Relaxed structures: Fm-3m CsF(100) on P-3m1 Ba5Ta4O15(0001)

5 cells of CsF(100) on 3 of Ba5Ta4O15(0001), with [001] along [11-20]; the film is strained by +0.9% and −2.9% in the plane and +0.7% along its normal. The learned potential PET-MAD placed the film on the substrate, for up to three pairs of terminations. DFT then relaxed up to 6 Å on each side of the interface, with the rest of the substrate held and the rest of the film rigid, and the same atoms of each slab alone.

The interface (30 Ba, 35 Cs, 35 F, 90 O and 24 Ta atoms), relaxed in r2SCAN+rVV10:
214
Lattice="5.779 0 0 -2.8895 15.0143 0 0 0 56" pbc="T T F"
Ba 0.001 3.341 6.938
Ba 2.891 8.345 6.938
Ba 0.001 13.35 6.938
O 1.406 0.821 7.25
O 4.295 5.826 7.25
O 1.406 10.831 7.25
O 4.361 0.809 7.254
O 2.891 3.374 7.256
O 1.471 5.813 7.254
O 0.001 8.378 7.256
O -1.418 10.818 7.254
O 2.891 13.383 7.256
Ta 5.777 0.002 8.099
Ta 2.888 5.006 8.099
Ta -0.002 10.011 8.099
Ba 2.888 1.669 9.267
Ba -0.002 6.674 9.267
Ba 2.888 11.678 9.267
O -0.001 1.703 9.57
O 1.416 4.152 9.569
O 4.365 4.154 9.567
O 2.888 6.708 9.57
O -1.474 9.156 9.569
O 1.476 9.159 9.567
O -0.001 11.712 9.57
O -1.414 14.163 9.567
O 1.416 14.161 9.569
Ta 0 3.337 10.614
Ta 2.889 8.342 10.614
Ta 0 13.347 10.614
Ba 0 0 11.838
O 2.889 0 11.838
O 1.445 2.502 11.838
O 4.334 2.502 11.838
O 0 5.005 11.838
Ba 2.889 5.005 11.838
O -1.445 7.507 11.838
O 1.445 7.507 11.838
Ba 0 10.009 11.838
O 2.889 10.009 11.838
O -1.445 12.512 11.838
O 1.445 12.512 11.838
Ta 2.889 1.668 13.061
Ta 0 6.673 13.061
Ta 2.889 11.678 13.061
O 1.459 0.842 14.09
O 4.32 0.842 14.09
O 2.889 3.32 14.09
O 1.431 5.847 14.09
O 4.348 5.847 14.09
O 0 8.325 14.09
O -1.459 10.852 14.09
O 1.459 10.852 14.09
O 2.889 13.33 14.09
Ba 0 3.337 14.335
Ba 2.889 8.341 14.335
Ba 0 13.346 14.335
Ta 0 0 15.539
Ta 2.889 5.005 15.539
Ta 0 10.009 15.539
O 0 1.644 16.395
O 1.466 4.183 16.395
O 4.313 4.183 16.395
O 2.889 6.649 16.395
O -1.424 9.187 16.395
O 1.424 9.187 16.395
O 0 11.654 16.395
O -1.466 14.192 16.395
O 1.466 14.192 16.395
Ba 2.889 1.668 16.924
Ba 0 6.673 16.924
Ba 2.889 11.678 16.924
Ba 0 3.337 18.534
Ba 2.889 8.341 18.534
Ba 0 13.346 18.534
O 1.424 0.822 19.063
O 4.355 0.822 19.063
O 2.89 3.361 19.063
O 1.466 5.827 19.063
O 4.313 5.827 19.063
O 0 8.365 19.063
O -1.424 10.832 19.063
O 1.424 10.832 19.063
O 2.889 13.37 19.063
Ta 0 0 19.919
Ta 2.889 5.005 19.919
Ta 0 10.009 19.919
Ba 2.889 1.668 21.123
Ba 0 6.673 21.123
Ba 2.889 11.678 21.123
O 0 1.685 21.368
O 1.431 4.162 21.368
O 4.348 4.162 21.368
O 2.89 6.689 21.368
O -1.459 9.167 21.368
O 1.459 9.167 21.368
O 0 11.694 21.368
O -1.431 14.172 21.368
O 1.431 14.172 21.368
Ta 0 3.337 22.396
Ta 2.889 8.341 22.396
Ta 0 13.346 22.396
Ba 0 0 23.62
O 2.889 0 23.62
O 1.445 2.502 23.62
O 4.334 2.502 23.62
O 0 5.005 23.62
Ba 2.889 5.005 23.62
O -1.445 7.507 23.62
O 1.445 7.507 23.62
Ba 0 10.009 23.62
O 2.889 10.009 23.62
O -1.445 12.512 23.62
O 1.445 12.512 23.62
Ta 2.9 1.665 24.805
Ta -0.018 6.696 24.852
Ta 2.895 11.663 24.854
O 4.305 0.849 25.867
O 1.467 0.853 25.851
O 2.899 3.302 25.866
O 1.414 5.861 25.907
O 4.341 5.854 25.882
O -0.055 8.325 25.883
O -1.437 10.867 25.869
O 1.491 10.851 25.919
O 2.919 13.331 25.866
Ba 0.014 3.35 26.13
Ba 2.833 8.351 26.25
Ba 0.035 13.313 26.163
Ta 2.878 5 27.32
Ta -2.813 15.01 27.288
Ta -0.077 10.012 27.384
O -0.011 1.633 28.138
O 1.532 4.1 28.192
O 4.309 4.181 28.178
O 1.22 9.029 28.247
O -1.568 9.368 28.25
O 1.552 14.192 28.16
O -1.389 14.277 28.176
O 2.891 6.568 28.297
O 0.061 11.626 28.274
Ba 3.014 1.668 28.359
Ba -0.061 6.516 28.721
Ba 2.835 11.832 28.745
F 3.365 1.805 30.91
Cs 0.474 2.318 30.877
Cs 2.078 8.126 30.885
Cs 0.636 13.809 30.875
F 0.722 5.226 30.964
F -0.929 7.545 30.98
F 1.895 10.913 30.998
F -2.14 13.122 30.954
Cs 3.539 4.799 31.074
Cs -0.872 10.422 31.148
Cs -1.855 13.841 33.815
F 0.951 1.912 33.87
Cs 3.842 1.8 33.981
F 3.929 4.791 33.989
Cs 1.038 4.938 33.956
Cs -1.491 7.798 34.001
F 1.411 7.939 33.957
F -1.44 10.773 34.02
Cs 1.452 10.921 34.007
F 1.034 13.88 33.958
Cs 1.175 1.847 36.941
F 4.064 1.847 36.941
F 1.175 4.85 36.941
Cs 4.064 4.85 36.941
Cs 1.175 7.853 36.941
F 4.064 7.853 36.941
Cs -1.715 10.856 36.941
F 1.175 10.856 36.941
F -1.714 13.859 36.941
Cs 1.175 13.859 36.941
F 1.175 1.847 39.939
Cs 4.064 1.847 39.939
Cs 1.175 4.85 39.939
F 4.064 4.85 39.939
F 1.175 7.853 39.939
Cs 4.064 7.853 39.939
F -1.715 10.856 39.939
Cs 1.175 10.856 39.939
Cs -1.714 13.859 39.939
F 1.175 13.859 39.939
Cs 1.175 1.847 42.936
F 4.064 1.847 42.936
F 1.175 4.85 42.936
Cs 4.064 4.85 42.936
Cs 1.175 7.853 42.936
F 4.064 7.853 42.936
Cs -1.715 10.856 42.936
F 1.175 10.856 42.936
F -1.714 13.859 42.936
Cs 1.175 13.859 42.936
Cs 4.071 1.855 45.941
Cs 1.182 4.858 45.941
Cs 4.071 7.861 45.941
Cs 1.182 10.863 45.941
Cs -1.708 13.866 45.941
F 1.177 1.853 46.014
F 4.067 4.855 46.014
F 1.177 7.858 46.014
F -1.712 10.861 46.014
F 1.177 13.864 46.014
F 4.061 1.847 48.854
F 1.171 4.849 48.854
F 4.061 7.852 48.854
F 1.171 10.855 48.854
F -1.718 13.858 48.854
Cs 1.174 1.848 48.974
Cs 4.063 4.851 48.974
Cs 1.174 7.854 48.974
Cs -1.716 10.856 48.974
Cs 1.174 13.859 48.974

The strained slab of Fm-3m CsF(100) alone (35 Cs and 35 F atoms), relaxed in r2SCAN+rVV10:
70
Lattice="5.779 0 0 -2.8895 15.0143 0 0 0 32" pbc="T T F"
Cs 1.163 1.857 6.942
Cs 4.051 4.864 6.965
Cs 1.167 7.865 6.954
Cs -1.726 10.87 6.952
Cs 1.165 13.868 6.97
F 4.048 1.858 7.079
F 1.161 4.863 7.081
F 4.053 7.869 7.074
F 1.161 10.869 7.082
F -1.726 13.87 7.076
F 1.156 1.846 9.92
F 4.049 4.854 9.936
F 1.17 7.853 9.93
F -1.73 10.86 9.928
F 1.161 13.861 9.938
Cs 4.051 1.851 10.007
Cs 1.163 4.848 10.013
Cs 4.063 7.858 10.005
Cs 1.165 10.853 10.015
Cs -1.726 13.859 10.009
Cs 1.169 1.851 13.025
F 4.058 1.851 13.025
F 1.169 4.853 13.025
Cs 4.058 4.853 13.025
Cs 1.169 7.856 13.025
F 4.058 7.856 13.025
Cs -1.721 10.859 13.025
F 1.169 10.859 13.025
F -1.721 13.862 13.025
Cs 1.169 13.862 13.025
F 1.169 1.851 16.023
Cs 4.058 1.851 16.023
Cs 1.169 4.853 16.023
F 4.058 4.853 16.023
F 1.169 7.856 16.023
Cs 4.058 7.856 16.023
F -1.721 10.859 16.023
Cs 1.169 10.859 16.023
Cs -1.721 13.862 16.023
F 1.169 13.862 16.023
Cs 1.169 1.851 19.02
F 4.058 1.851 19.02
F 1.169 4.853 19.02
Cs 4.058 4.853 19.02
Cs 1.169 7.856 19.02
F 4.058 7.856 19.02
Cs -1.721 10.859 19.02
F 1.169 10.859 19.02
F -1.721 13.862 19.02
Cs 1.169 13.862 19.02
Cs 4.065 1.858 22.025
Cs 1.176 4.861 22.025
Cs 4.065 7.864 22.025
Cs 1.176 10.867 22.025
Cs -1.714 13.869 22.025
F 1.171 1.856 22.098
F 4.061 4.859 22.098
F 1.171 7.861 22.098
F -1.718 10.864 22.098
F 1.171 13.867 22.098
F 4.055 1.85 24.938
F 1.165 4.853 24.938
F 4.055 7.856 24.938
F 1.165 10.858 24.938
F -1.724 13.861 24.938
Cs 1.168 1.851 25.058
Cs 4.057 4.854 25.058
Cs 1.168 7.857 25.058
Cs -1.722 10.86 25.058
Cs 1.168 13.863 25.058
